Relaxed structures from a DFT study of these cases:
- a 2-atom Mo cluster on monolayer 1T-PtSe2
- a single Mo adatom on monolayer 1T-PtSe2
- a 3-atom Mo cluster on monolayer 1T-PtSe2
- a 4-atom Mo cluster on monolayer 1T-PtSe2
- a 5-atom Mo cluster on monolayer 1T-PtSe2
- a 6-atom Mo cluster on monolayer 1T-PtSe2

They can include metastable forms and reference structures, such as a clean host or a free molecule. Learned potentials proposed many of the starting structures, and made any amorphous part.

A slab (Mo4Pt16Se32), relaxed in rev-vdW-DF2:
52
Lattice="14.8747 0 0 7.4374 12.8819 0 0 0 21.3984" pbc="T T F"
Se 15.154 1.991 1.775
Se 9.399 11.748 1.869
Se 3.734 2.15 1.977
Se 5.564 5.37 2.041
Se 16.705 5.358 2.049
Se 7.425 8.566 2.005
Se 11.192 8.584 1.984
Se 18.57 8.575 2.023
Se 13.062 11.782 1.977
Se 20.425 11.796 1.97
Se 7.486 2.153 2.058
Se 9.268 5.374 2.122
Se 14.881 8.561 2.051
Se 16.742 11.821 2.053
Se 11.155 2.237 2.157
Se 12.938 5.357 2.172
Pt 7.528 12.801 3.2
Pt 1.903 3.168 3.322
Pt 5.571 3.213 3.346
Pt 13.159 3.157 3.297
Pt 9.309 9.66 3.285
Pt 13.027 9.661 3.341
Pt 20.442 9.659 3.323
Pt 11.194 12.858 3.264
Pt 7.45 -0.001 3.378
Pt 11.173 -0.001 3.375
Pt 18.571 6.435 3.365
Pt 7.396 6.459 3.396
Pt 14.854 6.451 3.411
Pt 16.732 9.66 3.364
Pt 9.241 3.25 3.487
Pt 11.092 6.515 3.455
Se 13.146 1.009 4.53
Se 1.891 1.001 4.584
Se 7.453 10.726 4.616
Se 11.152 10.741 4.618
Se 5.565 1.06 4.662
Se 3.717 4.282 4.692
Se 14.926 4.284 4.716
Se 5.537 7.541 4.689
Se 13.002 7.548 4.731
Se 16.738 7.524 4.706
Se 9.21 7.612 4.731
Se 14.871 10.734 4.693
Se 18.606 10.727 4.678
Se 9.334 1.086 4.788
Se 7.33 4.323 4.76
Se 10.667 4.596 5.033
Mo 12.767 3.579 6.026
Mo 12.873 1.628 6.985
Mo 10.543 1.952 7.1
Mo 10.778 4.045 7.511

A slab (Mo4Pt16Se32, net moment 2 μB), relaxed in PBEsol:
52
Lattice="14.8016 0 0 7.4008 12.8186 0 0 0 21.2933" pbc="T T F"
Se 7.401 8.395 1.795
Se 9.382 11.826 1.795
Se 20.221 11.826 1.795
Se 14.802 2.366 1.978
Se 11.3 8.431 1.978
Se 18.303 8.431 1.978
Se 3.707 2.161 2.135
Se 11.094 2.161 2.135
Se 5.532 5.323 2.135
Se 9.269 5.323 2.135
Se 12.977 5.356 2.085
Se 16.627 5.356 2.085
Se 14.802 8.517 2.085
Se 12.976 11.744 2.135
Se 16.627 11.744 2.135
Se 7.401 2.136 2.169
Pt 14.802 0.072 2.987
Pt 9.313 9.578 2.986
Pt 20.29 9.578 2.986
Pt 12.96 3.237 3.409
Pt 16.643 3.237 3.409
Pt 7.401 6.434 3.38
Pt 11.134 6.4 3.409
Pt 14.802 6.409 3.395
Pt 18.469 6.4 3.409
Pt 12.976 9.59 3.409
Pt 16.628 9.59 3.409
Pt 11.08 12.806 3.38
Pt 18.524 12.806 3.381
Pt 5.548 3.206 3.457
Pt 9.254 3.206 3.458
Pt 14.801 12.815 3.457
Se 7.401 10.682 4.077
Se 1.735 0.971 4.634
Se 13.067 0.972 4.634
Se 5.577 7.626 4.634
Se 9.225 7.626 4.634
Se 10.959 10.631 4.634
Se 18.644 10.631 4.635
Se 5.516 1.048 4.736
Se 9.286 1.048 4.736
Se 3.691 4.278 4.745
Se 7.401 4.313 4.736
Se 11.111 4.278 4.745
Se 14.801 4.287 4.711
Se 12.963 7.47 4.711
Se 16.64 7.471 4.711
Se 14.802 10.672 4.745
Mo 5.957 9.849 5.833
Mo 8.844 9.849 5.833
Mo 7.401 12.348 5.833
Mo 7.401 10.683 7.521

A slab (Mo4Pt16Se32, net moment 2 μB), relaxed in rev-vdW-DF2:
52
Lattice="14.8747 0 0 7.4374 12.8819 0 0 0 21.3984" pbc="T T F"
Se 7.437 8.445 1.801
Se 9.42 11.88 1.801
Se 20.329 11.88 1.801
Se 14.875 2.38 1.954
Se 11.358 8.472 1.954
Se 18.392 8.471 1.954
Se 3.726 2.169 2.116
Se 11.148 2.169 2.116
Se 9.312 5.349 2.116
Se 5.563 5.35 2.116
Se 13.041 5.382 2.054
Se 16.708 5.382 2.054
Se 14.875 8.558 2.054
Se 13.038 11.804 2.116
Se 16.711 11.804 2.116
Se 7.438 2.147 2.15
Pt 14.875 0.084 3.025
Pt 9.37 9.619 3.025
Pt 20.38 9.619 3.025
Pt 13.025 3.256 3.414
Pt 16.725 3.256 3.415
Pt 11.191 6.431 3.414
Pt 14.875 6.441 3.395
Pt 18.558 6.431 3.414
Pt 7.437 6.463 3.399
Pt 13.041 9.636 3.415
Pt 16.708 9.636 3.414
Pt 11.137 12.871 3.399
Pt 18.613 12.871 3.399
Pt 5.575 3.222 3.468
Pt 9.3 3.222 3.47
Pt 14.875 12.878 3.468
Se 7.437 10.735 4.136
Se 1.756 0.987 4.701
Se 13.118 0.987 4.701
Se 14.874 4.311 4.746
Se 13.03 7.505 4.746
Se 16.719 7.506 4.746
Se 5.602 7.647 4.702
Se 9.273 7.647 4.701
Se 11.029 10.689 4.701
Se 18.72 10.689 4.702
Se 5.546 1.055 4.783
Se 9.328 1.055 4.783
Se 3.708 4.301 4.785
Se 7.437 4.331 4.783
Se 11.168 4.301 4.785
Se 14.875 10.722 4.785
Mo 5.987 9.898 5.908
Mo 8.887 9.898 5.909
Mo 7.437 12.408 5.909
Mo 7.438 10.736 7.61

A slab (Mo5Pt16Se32), relaxed in r2SCAN+rVV10:
53
Lattice="14.7368 0 0 7.3684 12.7624 0 0 0 21.2" pbc="T T F"
Se 3.48 1.973 1.757
Se 14.762 2.116 1.83
Se 13.196 5.184 1.782
Se 11.097 2.082 1.891
Se 9.227 11.704 1.875
Se 20.21 11.69 1.941
Se 7.353 2.175 2.039
Se 9.229 5.402 2.019
Se 16.62 5.351 2.025
Se 7.301 8.53 2.043
Se 12.907 11.661 2.04
Se 16.535 11.679 2.04
Se 5.562 5.328 2.076
Se 11.016 8.48 2.081
Se 14.714 8.49 2.082
Se 18.423 8.479 2.118
Pt 14.728 0.003 3.187
Pt 1.837 3.144 3.231
Pt 12.978 3.143 3.208
Pt 5.408 3.152 3.207
Pt 11.195 6.288 3.187
Pt 9.27 3.182 3.278
Pt 9.167 9.644 3.325
Pt 11.019 12.747 3.264
Pt 18.414 12.759 3.294
Pt 7.356 0.014 3.359
Pt 14.774 6.335 3.357
Pt 3.691 6.364 3.433
Pt 7.392 6.447 3.416
Pt 12.862 9.562 3.403
Pt 16.559 9.567 3.394
Pt 20.238 9.605 3.39
Se 1.803 1.042 4.539
Se 12.919 1.049 4.568
Se 5.464 1.107 4.632
Se 9.226 1.084 4.636
Se 11.159 4.201 4.598
Se 14.766 4.184 4.612
Se 7.33 10.748 4.643
Se 3.643 4.196 4.704
Se 12.843 7.37 4.711
Se 16.563 7.444 4.745
Se 11.014 10.665 4.669
Se 14.718 10.651 4.706
Se 18.4 10.675 4.698
Se 7.775 4.417 4.785
Se 5.512 7.348 4.858
Se 8.869 7.837 4.951
Mo 10.55 6.377 5.85
Mo 5.784 3.62 5.928
Mo 6.249 5.593 6.806
Mo 8.673 4.859 7.06
Mo 8.699 7.037 7.341

A slab (Mo5Pt16Se32), relaxed in r2SCAN+rVV10:
53
Lattice="14.7368 0 0 7.3684 12.7624 0 0 0 21.2" pbc="T T F"
Se 11.353 1.909 1.743
Se 14.83 2.073 1.892
Se 12.914 5.327 1.896
Se 3.698 2.115 1.977
Se 9.115 5.298 2.006
Se 16.597 5.329 1.997
Se 7.377 8.494 2.039
Se 14.742 8.536 2.01
Se 11.041 8.561 1.982
Se 9.236 11.681 1.97
Se 12.926 11.708 2.033
Se 20.249 11.682 2.01
Se 7.322 2.179 2.078
Se 5.495 5.338 2.088
Se 18.415 8.518 2.052
Se 16.579 11.73 2.056
Pt 9.315 3.118 3.135
Pt 12.986 3.14 3.18
Pt 11.058 6.373 3.23
Pt 1.855 3.179 3.292
Pt 14.73 6.382 3.291
Pt 9.217 9.585 3.346
Pt 12.894 9.583 3.341
Pt 7.395 12.744 3.282
Pt 11.058 12.758 3.317
Pt 18.47 12.759 3.345
Pt 7.347 0.032 3.379
Pt 5.457 3.204 3.405
Pt 7.312 6.39 3.414
Pt 18.388 6.398 3.386
Pt 5.531 9.57 3.362
Pt 16.57 9.593 3.367
Se 11.15 4.217 4.432
Se 1.844 1.059 4.616
Se 12.958 1.084 4.596
Se 14.729 4.247 4.6
Se 12.871 7.412 4.614
Se 5.489 1.065 4.692
Se 9.232 1.122 4.665
Se 3.593 4.272 4.719
Se 9.245 7.364 4.683
Se 16.526 7.453 4.675
Se 7.376 10.645 4.665
Se 11.053 10.646 4.668
Se 14.725 10.643 4.694
Se 18.42 10.637 4.711
Se 5.472 7.47 4.755
Se 7.002 4.441 4.944
Mo 9.062 3.413 6.014
Mo 11.063 4.685 6.941
Mo 9.36 6.158 7.019
Mo 7.529 4.847 7.466
Mo 9.325 3.58 8.304

A slab (Mo5Pt16Se32, net moment 2 μB), relaxed in r2SCAN+rVV10:
53
Lattice="14.7368 0 0 7.3684 12.7624 0 0 0 21.2" pbc="T T F"
Se 14.6 1.899 1.943
Se 3.663 2.135 1.887
Se 16.7 5.582 1.911
Se 7.375 2.108 1.987
Se 11.029 2.112 2.014
Se 9.219 5.313 2.025
Se 12.93 5.297 2.003
Se 5.545 5.37 2.015
Se 11.058 8.502 2.026
Se 14.734 8.535 2.019
Se 18.433 8.581 2.009
Se 9.18 11.651 2.031
Se 12.908 11.709 1.993
Se 16.573 11.699 1.989
Se 20.224 11.657 2.012
Se 7.373 8.506 2.061
Pt 16.425 3.303 2.764
Pt 7.37 0 3.332
Pt 12.883 3.122 3.313
Pt 5.504 3.23 3.282
Pt 9.204 3.181 3.342
Pt 11.08 6.363 3.34
Pt 14.786 6.425 3.315
Pt 12.897 9.586 3.341
Pt 16.571 9.602 3.34
Pt 18.395 12.75 3.334
Pt 11.009 12.76 3.299
Pt 7.391 6.383 3.373
Pt 18.466 6.487 3.362
Pt 9.222 9.547 3.38
Pt 5.53 9.572 3.385
Pt 22.045 12.666 3.378
Se 14.841 4.193 4.482
Se 5.425 1.127 4.638
Se 1.806 0.852 4.734
Se 12.861 1.027 4.676
Se 9.195 1.058 4.67
Se 7.358 4.237 4.666
Se 11.067 4.24 4.665
Se 3.837 4.386 4.711
Se 9.252 7.417 4.691
Se 12.906 7.444 4.668
Se 5.587 7.463 4.747
Se 16.591 7.488 4.675
Se 11.063 10.641 4.681
Se 18.409 10.643 4.684
Se 14.727 10.654 4.673
Se 7.383 10.557 4.761
Mo 2.011 3.092 5.902
Mo 4.376 1.759 6.977
Mo 2.297 0.867 7.241
Mo 4.091 4.002 7.219
Mo 2.14 3.042 8.22

A slab (Mo5Pt16Se32), relaxed in r2SCAN+rVV10:
53
Lattice="14.7368 0 0 7.3684 12.7624 0 0 0 21.2" pbc="T T F"
Se 8.758 11.363 1.537
Se 14.633 2.183 1.755
Se 3.884 2.122 1.917
Se 16.616 5.552 1.884
Se 20.022 11.588 1.881
Se 12.896 5.322 2.03
Se 7.317 8.467 2.033
Se 11.037 8.506 2.004
Se 14.761 8.485 2.025
Se 18.4 8.555 1.996
Se 13.104 11.724 2.006
Se 11.02 2.133 2.098
Se 5.538 5.275 2.122
Se 9.196 5.304 2.107
Se 16.586 11.702 2.071
Se 7.374 2.144 2.221
Pt 16.574 3.224 3.017
Pt 11.148 12.703 3.048
Pt 21.958 12.71 2.955
Pt 12.91 3.189 3.326
Pt 14.764 6.404 3.35
Pt 9.154 9.564 3.271
Pt 12.937 9.578 3.309
Pt 20.205 9.566 3.339
Pt 7.365 6.383 3.428
Pt 11.067 6.399 3.365
Pt 18.421 6.434 3.352
Pt 16.571 9.573 3.363
Pt 18.401 12.747 3.398
Pt 7.424 0.024 3.514
Pt 5.544 3.154 3.527
Pt 9.234 3.209 3.485
Se 1.81 0.864 4.007
Se 11.045 10.692 4.507
Se 13.025 1.05 4.649
Se 14.813 4.204 4.599
Se 7.357 10.747 4.566
Se 3.564 4.224 4.68
Se 11.127 4.285 4.729
Se 5.516 7.462 4.727
Se 9.241 7.484 4.71
Se 12.906 7.456 4.686
Se 16.579 7.467 4.687
Se 14.732 10.6 4.719
Se 18.403 10.625 4.701
Se 9.277 1.083 4.831
Se 7.391 4.28 4.831
Se 5.762 1.248 5.264
Mo 1.728 2.531 5.803
Mo 3.46 0.173 5.962
Mo 0.75 0.368 6.182
Mo 3.918 2.387 6.791
Mo 2.444 0.746 7.904

A slab (Mo5Pt16Se32, net moment 2 μB), relaxed in r2SCAN+rVV10:
53
Lattice="14.7368 0 0 7.3684 12.7624 0 0 0 21.2" pbc="T T F"
Se 7.309 2.142 1.89
Se 9.238 5.449 1.881
Se 12.922 5.532 1.871
Se 11.103 8.598 1.931
Se 16.53 11.663 1.924
Se 3.609 2.15 2.043
Se 11.12 2.092 1.968
Se 5.489 5.336 1.99
Se 7.397 8.497 1.952
Se 18.399 8.503 2.031
Se 9.276 11.708 1.955
Se 12.836 11.685 1.962
Se 20.357 11.662 2.022
Se 16.527 5.303 2.084
Se 14.737 8.534 2.051
Se 14.664 2.084 2.154
Pt 7.337 0.03 3.229
Pt 9.18 3.192 3.165
Pt 3.682 0.012 3.339
Pt 5.498 3.203 3.297
Pt 12.817 3.308 3.252
Pt 7.38 6.385 3.281
Pt 11.065 6.482 3.255
Pt 5.575 9.524 3.328
Pt 9.241 9.573 3.271
Pt 18.511 12.715 3.289
Pt 16.529 3.178 3.427
Pt 14.703 6.418 3.383
Pt 18.401 6.379 3.362
Pt 12.888 9.61 3.352
Pt 16.569 9.587 3.358
Pt 7.418 12.703 3.41
Se 9.293 1.023 4.498
Se 5.548 1.086 4.633
Se 7.387 4.237 4.564
Se 10.949 4.299 4.605
Se 9.216 7.459 4.606
Se 18.422 10.595 4.63
Se 1.858 1.042 4.728
Se 14.604 4.248 4.735
Se 3.686 4.255 4.686
Se 5.548 7.406 4.658
Se 12.863 7.492 4.677
Se 16.575 7.463 4.717
Se 7.437 10.527 4.662
Se 11.039 10.648 4.651
Se 14.803 10.771 4.724
Se 12.991 0.509 5.148
Mo 12.492 2.721 5.878
Mo 10.197 2.19 6.513
Mo 16.155 12.409 6.587
Mo 17.819 11.176 7.037
Mo 11.525 0.504 7.278

A slab (Mo5Pt16Se32, net moment 2 μB), relaxed in r2SCAN+rVV10:
53
Lattice="14.7368 0 0 7.3684 12.7624 0 0 0 21.2" pbc="T T F"
Se 3.455 2.049 1.78
Se 11.089 8.802 1.78
Se 9.203 11.749 1.825
Se 14.754 2.158 1.928
Se 7.336 8.57 1.865
Se 11.113 2.035 2.034
Se 7.389 2.166 2.041
Se 5.532 5.289 2.006
Se 9.315 5.302 1.989
Se 18.369 8.483 2.03
Se 12.926 11.721 2.013
Se 20.215 11.685 1.956
Se 16.537 5.344 2.07
Se 14.698 8.484 2.095
Se 16.557 11.701 2.094
Se 12.837 5.279 2.152
Pt 3.642 0.023 3.236
Pt 5.458 3.132 3.215
Pt 7.38 6.449 3.221
Pt 11.023 6.539 3.245
Pt 9.202 9.674 3.178
Pt 7.372 12.754 3.206
Pt 16.559 3.177 3.309
Pt 20.248 9.57 3.28
Pt 7.357 0.018 3.392
Pt 12.95 3.105 3.392
Pt 9.316 3.171 3.361
Pt 3.684 6.367 3.361
Pt 14.7 6.359 3.439
Pt 12.861 9.622 3.355
Pt 16.555 9.553 3.394
Pt 18.443 12.707 3.394
Se 1.813 1.036 4.565
Se 3.719 4.194 4.647
Se 5.556 7.448 4.612
Se 9.179 7.583 4.585
Se 7.366 10.652 4.557
Se 10.991 10.695 4.593
Se 12.979 0.943 4.672
Se 5.464 1.093 4.675
Se 14.757 4.213 4.726
Se 7.757 4.548 4.671
Se 16.582 7.428 4.717
Se 12.781 7.456 4.734
Se 14.716 10.637 4.729
Se 18.438 10.58 4.699
Se 9.151 1.066 4.772
Se 11.2 3.692 5.036
Mo 10.637 5.889 5.843
Mo 6.242 3.251 5.948
Mo 7.987 2.262 6.858
Mo 8.368 5.218 6.945
Mo 9.944 3.717 7.263

A slab (Mo5Pt16Se32, net moment 0.5 μB), relaxed in r2SCAN+rVV10:
53
Lattice="14.7368 0 0 7.3684 12.7624 0 0 0 21.2" pbc="T T F"
Se 8.828 11.404 1.551
Se 14.62 2.197 1.741
Se 3.885 2.127 1.877
Se 16.608 5.514 1.9
Se 19.995 11.592 1.895
Se 12.899 5.354 2.028
Se 7.306 8.461 2.021
Se 11.07 8.485 1.993
Se 14.755 8.488 2.025
Se 18.404 8.543 2.014
Se 13.127 11.718 2.025
Se 10.998 2.12 2.114
Se 5.542 5.27 2.102
Se 9.203 5.295 2.12
Se 16.55 11.746 2.131
Se 7.388 2.119 2.239
Pt 11.094 12.666 2.94
Pt 21.965 12.724 2.942
Pt 16.564 3.21 3.006
Pt 9.158 9.562 3.248
Pt 12.91 3.194 3.315
Pt 18.419 6.419 3.347
Pt 12.951 9.57 3.319
Pt 20.208 9.566 3.344
Pt 7.362 6.38 3.42
Pt 11.067 6.396 3.382
Pt 14.769 6.407 3.354
Pt 16.574 9.577 3.374
Pt 18.396 12.75 3.433
Pt 5.537 3.16 3.502
Pt 9.229 3.206 3.51
Pt 7.419 0.016 3.568
Se 1.821 0.916 3.97
Se 11.052 10.691 4.468
Se 3.568 4.216 4.646
Se 14.822 4.207 4.61
Se 7.362 10.764 4.554
Se 13.037 1.042 4.656
Se 11.138 4.277 4.734
Se 5.517 7.457 4.722
Se 9.229 7.495 4.698
Se 12.91 7.454 4.693
Se 16.591 7.458 4.688
Se 18.418 10.624 4.728
Se 7.376 4.291 4.828
Se 14.735 10.582 4.753
Se 9.283 1.093 4.879
Se 5.704 1.258 5.227
Mo 1.808 2.553 5.838
Mo 3.41 0.132 5.895
Mo 0.698 0.381 6.092
Mo 3.897 2.256 6.947
Mo 2.348 0.596 7.866

A slab (Mo5Pt16Se32, net moment 2 μB), relaxed in r2SCAN+rVV10:
53
Lattice="14.7368 0 0 7.3684 12.7624 0 0 0 21.2" pbc="T T F"
Se 11.348 1.946 1.754
Se 14.826 2.088 1.921
Se 12.917 5.324 1.918
Se 3.695 2.12 2.001
Se 9.124 5.303 1.981
Se 16.593 5.328 2.019
Se 7.375 8.507 2.034
Se 14.737 8.529 2.011
Se 18.419 8.513 2.049
Se 11.039 8.562 1.985
Se 9.237 11.69 1.976
Se 12.912 11.707 2.029
Se 16.577 11.723 2.029
Se 20.273 11.666 2.003
Se 7.29 2.178 2.057
Se 5.489 5.327 2.09
Pt 9.315 3.104 3.075
Pt 12.976 3.15 3.211
Pt 11.056 6.367 3.233
Pt 1.853 3.184 3.321
Pt 14.728 6.384 3.31
Pt 9.216 9.589 3.345
Pt 12.891 9.582 3.34
Pt 7.398 12.745 3.29
Pt 11.056 12.757 3.33
Pt 18.477 12.755 3.315
Pt 7.344 0.026 3.358
Pt 5.457 3.201 3.42
Pt 7.317 6.377 3.396
Pt 18.39 6.398 3.394
Pt 5.53 9.571 3.365
Pt 16.57 9.592 3.354
Se 11.121 4.221 4.465
Se 1.842 1.058 4.636
Se 9.239 1.125 4.604
Se 12.947 1.075 4.598
Se 14.724 4.254 4.63
Se 12.864 7.416 4.62
Se 5.5 1.057 4.696
Se 3.6 4.279 4.74
Se 9.239 7.357 4.663
Se 5.485 7.474 4.742
Se 16.53 7.464 4.68
Se 7.377 10.647 4.67
Se 11.052 10.642 4.672
Se 14.729 10.643 4.681
Se 18.416 10.644 4.693
Se 7.064 4.411 4.924
Mo 9.083 3.376 5.987
Mo 11.099 4.671 7.007
Mo 9.359 6.122 6.977
Mo 7.527 4.822 7.454
Mo 9.347 3.593 8.289

A slab (Mo5Pt16Se32), relaxed in r2SCAN+rVV10:
53
Lattice="14.7368 0 0 7.3684 12.7624 0 0 0 21.2" pbc="T T F"
Se 11.46 8.378 1.484
Se 14.976 8.353 1.53
Se 13.108 5.077 1.615
Se 16.657 5.288 1.636
Se 5.48 5.307 1.714
Se 18.256 8.535 1.683
Se 7.127 8.567 1.743
Se 12.865 11.67 1.803
Se 16.46 11.759 1.811
Se 3.744 2.061 1.904
Se 7.349 2.2 1.868
Se 10.999 2.184 1.854
Se 9.159 5.472 1.852
Se 14.766 1.905 2.042
Se 20.208 11.809 1.957
Se 8.944 11.221 2.61
Pt 13.175 9.464 2.934
Pt 1.875 3.197 3.05
Pt 14.83 6.291 2.972
Pt 11.208 6.377 2.991
Pt 18.404 6.424 3.029
Pt 16.506 9.578 3.051
Pt 20.073 9.668 3.106
Pt 7.305 0.083 3.198
Pt 10.907 0.069 3.181
Pt 12.909 3.136 3.177
Pt 5.535 3.251 3.195
Pt 9.181 3.306 3.168
Pt 7.253 6.537 3.182
Pt 10.557 9.362 3.569
Pt 21.858 12.62 3.584
Pt 3.12 1.009 4.014
Mo 7.966 9.35 3.997
Mo 12.063 11.675 4.148
Se 13.066 7.391 4.293
Se 14.8 4.228 4.404
Se 3.648 4.346 4.398
Se 11.086 4.35 4.431
Se 16.555 7.458 4.365
Se 9.117 1.184 4.5
Se 7.354 4.4 4.522
Mo 9.348 7.181 4.477
Se 5.391 7.564 4.479
Se 18.262 10.686 4.483
Se 14.497 10.807 4.649
Se 12.614 1.123 4.662
Se 5.667 1.224 4.789
Mo 9.433 11.455 5.022
Se 1.183 0.89 5.489
Mo 9.767 9.045 6.151
Se 7.608 10.155 6.324
Se 11.461 10.816 6.472
Se 9.329 6.755 6.859

A slab (Mo5Pt16Se32, net moment 0.9 μB), relaxed in PBEsol:
53
Lattice="14.8016 0 0 7.4008 12.8186 0 0 0 21.2933" pbc="T T F"
Se 9.343 5.349 1.878
Se 7.401 8.679 1.927
Se 11.119 8.816 1.888
Se 9.242 11.835 1.947
Se 11.218 2.021 2.021
Se 3.534 2.08 1.953
Se 7.379 2.088 1.957
Se 14.879 2.143 2.03
Se 5.495 5.337 1.954
Se 20.34 11.745 2.044
Se 16.619 5.345 2.15
Se 18.456 8.536 2.097
Se 16.64 11.742 2.142
Se 12.951 11.763 2.096
Se 12.926 5.29 2.159
Se 14.755 8.52 2.169
Pt 7.4 6.456 3.115
Pt 5.52 3.169 3.192
Pt 9.338 3.17 3.187
Pt 11.041 6.566 3.156
Pt 0.01 0 3.307
Pt 3.661 0.018 3.339
Pt 20.349 9.617 3.326
Pt 9.249 9.718 3.276
Pt 7.388 0.016 3.402
Pt 13.004 3.122 3.4
Pt 1.853 3.194 3.404
Pt 3.704 6.4 3.382
Pt 16.629 9.598 3.43
Pt 12.909 9.653 3.416
Pt 18.523 12.775 3.412
Pt 14.761 6.381 3.475
Se 7.696 4.45 4.432
Se 5.619 7.449 4.57
Se 9.214 7.512 4.573
Se 7.395 10.693 4.61
Se 1.829 1.046 4.653
Se 13.005 0.978 4.691
Se 5.541 1.147 4.686
Se 9.181 1.131 4.707
Se 3.804 4.23 4.659
Se 14.799 4.234 4.735
Se 12.778 7.456 4.709
Se 16.658 7.457 4.72
Se 18.515 10.639 4.701
Se 11.052 10.732 4.662
Se 14.784 10.694 4.731
Se 11.151 3.837 4.863
Mo 10.82 5.996 5.803
Mo 6.281 3.245 5.956
Mo 8.559 5.403 6.527
Mo 8.053 2.341 6.772
Mo 9.948 3.791 7.063

A slab (Mo5Pt16Se32, net moment 0.7 μB), relaxed in rev-vdW-DF2:
53
Lattice="14.8747 0 0 7.4374 12.8819 0 0 0 21.3984" pbc="T T F"
Se 5.515 5.385 1.939
Se 9.371 5.377 1.905
Se 7.446 8.7 1.933
Se 11.176 8.863 1.868
Se 9.282 11.888 1.922
Se 11.264 2.033 2.001
Se 3.62 2.119 1.977
Se 7.409 2.096 1.954
Se 14.952 2.156 2.004
Se 20.454 11.796 2.018
Se 12.988 5.327 2.131
Se 16.697 5.379 2.12
Se 14.832 8.565 2.146
Se 18.546 8.588 2.075
Se 13.025 11.822 2.075
Se 16.716 11.802 2.123
Pt 9.368 3.162 3.218
Pt 7.425 6.48 3.182
Pt 11.096 6.6 3.191
Pt 0.016 0 3.317
Pt 3.686 0.017 3.346
Pt 5.569 3.223 3.255
Pt 5.579 9.663 3.342
Pt 9.3 9.766 3.287
Pt 7.426 0.01 3.423
Pt 13.074 3.137 3.397
Pt 1.869 3.216 3.404
Pt 18.586 6.443 3.391
Pt 16.71 9.649 3.445
Pt 12.975 9.7 3.423
Pt 18.623 12.835 3.414
Pt 14.831 6.415 3.481
Se 7.646 4.391 4.473
Se 5.622 7.499 4.635
Se 9.26 7.537 4.636
Se 13.076 0.983 4.725
Se 1.846 1.056 4.687
Se 3.795 4.276 4.712
Se 7.438 10.746 4.655
Se 18.611 10.697 4.742
Se 11.111 10.786 4.699
Se 5.588 1.145 4.752
Se 9.241 1.099 4.775
Se 11.201 3.866 4.849
Se 14.874 4.254 4.766
Se 12.852 7.497 4.766
Se 16.734 7.497 4.765
Se 14.855 10.742 4.783
Mo 10.871 6.003 5.88
Mo 6.457 3.106 6.194
Mo 8.642 5.254 6.622
Mo 8.217 2.214 6.985
Mo 10.159 3.761 7.13

A slab (Mo5Pt16Se32, net moment 2 μB), relaxed in PBEsol:
53
Lattice="14.8016 0 0 7.4008 12.8186 0 0 0 21.2933" pbc="T T F"
Se 11.363 1.978 1.836
Se 3.702 2.127 2.041
Se 14.886 2.094 1.974
Se 9.171 5.344 1.982
Se 12.983 5.344 1.963
Se 11.09 8.608 2.031
Se 9.272 11.743 2.023
Se 7.295 2.167 2.075
Se 5.514 5.345 2.12
Se 16.667 5.349 2.064
Se 7.409 8.549 2.08
Se 14.802 8.568 2.066
Se 18.5 8.552 2.096
Se 20.36 11.722 2.061
Se 12.973 11.757 2.082
Se 16.649 11.777 2.09
Pt 9.353 3.114 3.022
Pt 13.032 3.167 3.239
Pt 11.104 6.398 3.233
Pt 1.861 3.198 3.339
Pt 14.796 6.411 3.329
Pt 7.428 12.801 3.316
Pt 11.102 12.81 3.344
Pt 7.373 0.027 3.386
Pt 5.482 3.208 3.422
Pt 7.358 6.4 3.392
Pt 18.476 6.424 3.404
Pt 5.556 9.612 3.385
Pt 9.257 9.629 3.367
Pt 12.948 9.624 3.366
Pt 16.646 9.633 3.378
Pt 18.554 12.816 3.352
Se 11.154 4.255 4.449
Se 1.853 1.062 4.625
Se 13.005 1.082 4.601
Se 9.276 1.166 4.577
Se 14.792 4.274 4.62
Se 9.283 7.371 4.642
Se 12.916 7.441 4.606
Se 5.516 1.063 4.682
Se 3.626 4.298 4.719
Se 5.52 7.494 4.717
Se 16.61 7.493 4.668
Se 7.411 10.691 4.662
Se 11.099 10.691 4.663
Se 14.797 10.69 4.678
Se 18.499 10.687 4.688
Se 7.141 4.409 4.878
Mo 9.174 3.401 5.93
Mo 9.422 6.141 6.93
Mo 11.17 4.718 6.978
Mo 7.612 4.817 7.4
Mo 9.444 3.639 8.242

A slab (Mo5Pt16Se32, net moment 2 μB), relaxed in rev-vdW-DF2:
53
Lattice="14.8747 0 0 7.4374 12.8819 0 0 0 21.3984" pbc="T T F"
Se 11.421 1.988 1.815
Se 3.718 2.134 2.018
Se 14.96 2.107 1.953
Se 9.218 5.365 1.985
Se 13.043 5.374 1.952
Se 16.748 5.377 2.047
Se 11.143 8.645 2.019
Se 14.877 8.609 2.049
Se 9.32 11.806 2
Se 20.459 11.777 2.043
Se 7.34 2.178 2.062
Se 5.544 5.375 2.106
Se 7.447 8.592 2.065
Se 18.591 8.596 2.081
Se 13.034 11.814 2.063
Se 16.734 11.834 2.071
Pt 9.393 3.13 3.066
Pt 13.097 3.18 3.251
Pt 11.16 6.43 3.262
Pt 14.87 6.444 3.346
Pt 7.465 12.864 3.325
Pt 7.409 0.026 3.394
Pt 11.21 -0.001 3.363
Pt 1.87 3.214 3.351
Pt 5.508 3.221 3.429
Pt 7.394 6.434 3.413
Pt 18.567 6.456 3.419
Pt 5.583 9.66 3.401
Pt 9.302 9.681 3.38
Pt 13.012 9.672 3.379
Pt 16.727 9.682 3.394
Pt 11.156 12.874 3.359
Se 11.217 4.272 4.504
Se 13.072 1.085 4.644
Se 9.318 1.154 4.643
Se 1.86 1.067 4.668
Se 5.545 1.069 4.725
Se 14.866 4.293 4.665
Se 9.327 7.41 4.705
Se 12.985 7.485 4.658
Se 16.694 7.53 4.716
Se 7.449 10.747 4.707
Se 11.154 10.743 4.709
Se 14.869 10.744 4.724
Se 18.59 10.744 4.733
Se 3.644 4.316 4.762
Se 5.544 7.536 4.767
Se 7.165 4.43 4.928
Mo 9.21 3.416 6.005
Mo 9.456 6.172 7.025
Mo 11.211 4.735 7.064
Mo 7.629 4.836 7.478
Mo 9.467 3.639 8.329
